Relaxed structures: F-43m TmNiSb(100) on P213 FeSi(100)

2 cells of TmNiSb(100) on 2 of FeSi(100), with [001] along [011]; the film is strained by −0.2% and −0.2% in the plane and +0.3% along its normal. The learned potential PET-MAD placed the film on the substrate, for up to three pairs of terminations. DFT then relaxed up to 6 Å on each side of the interface, with the rest of the substrate held and the rest of the film rigid, and the same atoms of each slab alone.

The interface (44 Fe, 16 Ni, 16 Sb, 44 Si and 16 Tm atoms), relaxed in r2SCAN+rVV10:
136
Lattice="4.3987 4.3987 0 -4.3987 4.3987 0 0 0 64" pbc="T T F"
Si -0.514 1.784 7.776
Fe 1.69 2.608 7.81
Si -0.514 6.183 7.776
Fe 1.69 7.007 7.81
Si -2.601 4.802 8.442
Si 1.798 4.802 8.442
Fe -0.46 3.939 8.653
Fe 3.939 3.939 8.653
Fe 0.48 1.694 9.883
Si -1.795 2.604 9.92
Si 2.604 2.604 9.92
Fe 0.48 6.093 9.883
Si 0.401 3.992 10.746
Si 0.401 8.391 10.746
Fe -1.707 4.891 10.839
Fe 2.691 4.891 10.839
Fe 1.706 2.692 12.037
Fe 1.706 7.09 12.037
Si -0.408 1.797 12.134
Si -0.408 6.195 12.134
Si -2.601 4.8 12.93
Si 1.798 4.8 12.93
Fe -0.497 3.902 13.025
Fe 3.902 3.902 13.025
Fe 0.497 1.703 14.231
Fe 0.497 6.101 14.231
Si -1.798 2.601 14.326
Si 2.601 2.601 14.326
Si -3.997 3.997 15.129
Si 0.401 3.997 15.129
Fe -1.703 4.895 15.224
Fe 2.696 4.895 15.224
Fe -2.696 2.696 16.43
Fe 1.703 2.696 16.43
Si -0.401 1.798 16.526
Si -0.401 6.197 16.526
Si -2.601 4.8 17.328
Si 1.798 4.8 17.328
Fe -0.497 3.902 17.424
Fe 3.902 3.902 17.424
Fe 0.497 1.703 18.63
Fe 0.497 6.101 18.63
Si -1.798 2.601 18.725
Si 2.601 2.601 18.725
Si -3.997 3.997 19.528
Si 0.401 3.997 19.528
Fe -1.703 4.895 19.623
Fe 2.696 4.895 19.623
Fe -2.696 2.696 20.829
Fe 1.703 2.696 20.829
Si -0.401 1.798 20.924
Si -0.401 6.197 20.924
Si -2.601 4.8 21.727
Si 1.798 4.8 21.727
Fe -0.497 3.902 21.822
Fe 3.902 3.902 21.822
Fe 0.497 1.703 23.028
Fe 0.497 6.101 23.028
Si -1.798 2.601 23.124
Si 2.601 2.601 23.124
Si -3.997 3.997 23.926
Si 0.401 3.997 23.926
Fe -1.703 4.895 24.022
Fe 2.696 4.895 24.022
Fe -2.696 2.696 25.228
Fe 1.703 2.696 25.228
Si -0.401 1.798 25.323
Si -0.401 6.197 25.323
Si -2.607 4.799 26.128
Si 1.795 4.801 26.135
Fe -0.491 3.904 26.218
Fe 3.903 3.905 26.215
Fe 0.489 1.707 27.419
Fe 0.491 6.108 27.421
Si -1.789 2.604 27.529
Si 2.58 2.624 27.506
Si -4.003 4.002 28.351
Si 0.395 4.005 28.373
Fe -1.711 4.897 28.364
Fe 2.698 4.911 28.402
Fe -2.673 2.673 29.619
Fe 1.707 2.656 29.606
Si -0.477 6.235 29.676
Si -0.41 1.798 29.871
Si -2.689 4.804 30.426
Si 1.746 4.79 30.493
Fe 3.882 3.97 30.608
Fe -0.521 3.984 30.658
Ni 0.402 6.279 31.687
Tm -2.145 6.514 32.627
Tm -1.662 2.02 32.729
Sb 0.244 8.406 33.105
Sb 0.17 4.359 33.176
Ni 2.413 4.204 34.541
Ni -2.011 4.239 34.554
Sb -2.01 2.022 36.041
Sb -2.026 6.421 36.046
Tm -4.218 4.229 36.13
Tm 0.185 4.221 36.152
Ni 0.175 2.026 37.651
Ni 0.175 6.424 37.651
Tm -2.024 2.026 39.214
Sb -4.223 4.225 39.214
Sb 0.175 4.225 39.214
Tm -2.024 6.424 39.214
Ni -2.024 4.225 40.776
Ni 2.375 4.225 40.776
Sb -2.024 2.026 42.339
Tm -4.223 4.225 42.339
Tm 0.175 4.225 42.339
Sb -2.024 6.424 42.339
Ni 0.175 2.026 43.901
Ni 0.175 6.424 43.901
Tm -2.024 2.026 45.464
Sb -4.223 4.225 45.464
Sb 0.175 4.225 45.464
Tm -2.024 6.424 45.464
Ni -2.024 4.225 47.026
Ni 2.375 4.225 47.026
Sb -2.024 2.026 48.589
Tm -4.223 4.225 48.589
Tm 0.175 4.225 48.589
Sb -2.024 6.424 48.589
Ni 0.175 2.026 50.151
Ni 0.175 6.424 50.151
Tm -2.017 2.027 51.741
Sb 0.176 4.235 51.746
Tm -2.029 6.427 51.74
Sb 0.177 8.618 51.746
Ni -2.023 4.227 53.314
Ni 2.375 4.227 53.315
Sb -2.012 2.033 54.933
Tm 0.179 4.314 54.905
Sb -2.034 6.429 54.933
Tm 0.177 8.547 54.907
Ni 0.175 2.026 56.131

The strained slab of F-43m TmNiSb(100) alone (16 Ni, 16 Sb and 16 Tm atoms), relaxed in r2SCAN+rVV10:
48
Lattice="4.3987 4.3987 0 -4.3987 4.3987 0 0 0 38.4" pbc="T T F"
Ni 0.164 6.449 7.144
Sb 0.163 4.234 8.238
Sb -4.235 4.264 8.238
Tm -1.966 2.05 8.319
Tm -2.106 6.449 8.319
Ni -2.035 4.249 9.875
Ni 2.363 4.249 9.875
Sb -2.027 2.05 11.405
Tm -4.235 4.238 11.393
Tm 0.164 4.26 11.393
Sb -2.044 6.449 11.405
Ni 0.164 2.05 12.953
Ni 0.164 6.448 12.953
Tm -2.035 2.05 14.515
Sb -4.235 4.249 14.515
Sb 0.164 4.249 14.515
Tm -2.035 6.448 14.515
Ni -2.035 4.249 16.078
Ni 2.363 4.249 16.078
Sb -2.035 2.05 17.64
Tm -4.235 4.249 17.64
Tm 0.164 4.249 17.64
Sb -2.035 6.448 17.64
Ni 0.164 2.05 19.203
Ni 0.164 6.448 19.203
Tm -2.035 2.05 20.765
Sb -4.235 4.249 20.765
Sb 0.164 4.249 20.765
Tm -2.035 6.448 20.765
Ni -2.035 4.249 22.328
Ni 2.363 4.249 22.328
Sb -2.035 2.05 23.89
Tm -4.235 4.249 23.89
Tm 0.164 4.249 23.89
Sb -2.035 6.448 23.89
Ni 0.164 2.05 25.453
Ni 0.164 6.448 25.453
Tm -2.028 2.051 27.043
Sb -4.233 4.243 27.047
Sb 0.164 4.259 27.047
Tm -2.04 6.451 27.042
Ni -2.035 4.251 28.616
Ni 2.364 4.252 28.616
Sb -2.024 2.057 30.235
Tm 0.167 4.338 30.207
Sb -2.046 6.453 30.234
Tm 0.166 8.571 30.208
Ni 0.164 2.05 31.432
